Relaxed crystal structures

Fe3ScO6 (Ia-3), relaxed in r2SCAN:
{"group": "Ia-3", "cell": {"a": 9.497}, "sites": [["Sc", "8a", 0, 0, 0], ["Fe", "24d", 0.2798, 0, 0.25], ["O", "48e", 0.0993, 0.1485, 0.6303]]}

Mn3ScO6 (Ia-3), relaxed in r2SCAN:
{"group": "Ia-3", "cell": {"a": 9.555}, "sites": [["Sc", "8a", 0, 0, 0], ["Mn", "24d", 0.2874, 0, 0.25], ["O", "48e", 0.0831, 0.13, 0.6539]]}

Mn3GaO6 (Ia-3), relaxed in r2SCAN:
{"group": "Ia-3", "cell": {"a": 9.37}, "sites": [["Ga", "8a", 0, 0, 0], ["Mn", "24d", 0.2847, 0, 0.25], ["O", "48e", 0.0821, 0.1266, 0.6474]]}

Mn3InO6 (Ia-3), relaxed in r2SCAN:
{"group": "Ia-3", "cell": {"a": 9.643}, "sites": [["In", "8a", 0, 0, 0], ["Mn", "24d", 0.2865, 0, 0.25], ["O", "48e", 0.0864, 0.1319, 0.6552]]}

Mn3ScO6 (Ibca), relaxed in r2SCAN:
{"group": "Ibca", "cell": {"a": 9.344, "b": 9.595, "c": 9.645}, "sites": [["Mn", "8a", 0, 0, 0], ["Sc", "8c", 0.2888, 0, 0.25], ["Mn", "8d", 0.25, 0.2848, 0], ["Mn", "8e", 0, 0.25, 0.2792], ["O", "16f", 0.0719, 0.1308, 0.6407], ["O", "16f", 0.6404, 0.0818, 0.1154], ["O", "16f", 0.1437, 0.651, 0.1012]]}

Mn3ScO6 (P1), relaxed in r2SCAN:
{"group": "P1", "cell": {"a": 5.588, "b": 5.466, "c": 5.456, "alpha": 55.29, "beta": 54.15, "gamma": 55.73}, "sites": [["Mn", "1a", 0.152, 0.152, 0.152], ["Mn", "1a", 0.358, 0.3605, 0.3647], ["Sc", "1a", 0.6344, 0.6417, 0.6383], ["Mn", "1a", 0.8468, 0.8375, 0.8429], ["O", "1a", 0.5376, 0.9369, 0.2314], ["O", "1a", 0.246, 0.5208, 0.9588], ["O", "1a", 0.9345, 0.2225, 0.557], ["O", "1a", 0.398, 0.0401, 0.7882], ["O", "1a", 0.7869, 0.4323, 0.0457], ["O", "1a", 0.0316, 0.7838, 0.4332]]}

Mn3ScO6 (P-1), relaxed in r2SCAN:
{"group": "P-1", "cell": {"a": 8.071, "b": 8.203, "c": 8.237, "alpha": 108.45, "beta": 108.6, "gamma": 108.57}, "sites": [["Mn", "1a", 0, 0, 0], ["Mn", "1e", 0.5, 0.5, 0], ["Mn", "1f", 0.5, 0, 0.5], ["Mn", "1g", 0, 0.5, 0.5], ["Mn", "2i", 0.0327, 0.2503, 0.7833], ["Mn", "2i", 0.2083, 0.9656, 0.7395], ["Mn", "2i", 0.2437, 0.2762, 0.5345], ["Mn", "2i", 0.2539, 0.7872, 0.0302], ["Sc", "2i", 0.2851, 0.5374, 0.2424], ["Sc", "2i", 0.4612, 0.7522, 0.7119], ["O", "2i", 0.0112, 0.2907, 0.5642], ["O", "2i", 0.0496, 0.0764, 0.2822], ["O", "2i", 0.0673, 0.2584, 0.0323], ["O", "2i", 0.2136, 0.7633, 0.2489], ["O", "2i", 0.2166, 0.5086, 0.453], ["O", "2i", 0.2319, 0.7478, 0.7832], ["O", "2i", 0.2539, 0.2138, 0.7748], ["O", "2i", 0.2633, 0.0363, 0.0601], ["O", "2i", 0.2873, 0.5617, 0.9954], ["O", "2i", 0.4383, 1, 0.7069], ["O", "2i", 0.4508, 0.2197, 0.4993], ["O", "2i", 0.4868, 0.5287, 0.7702]]}
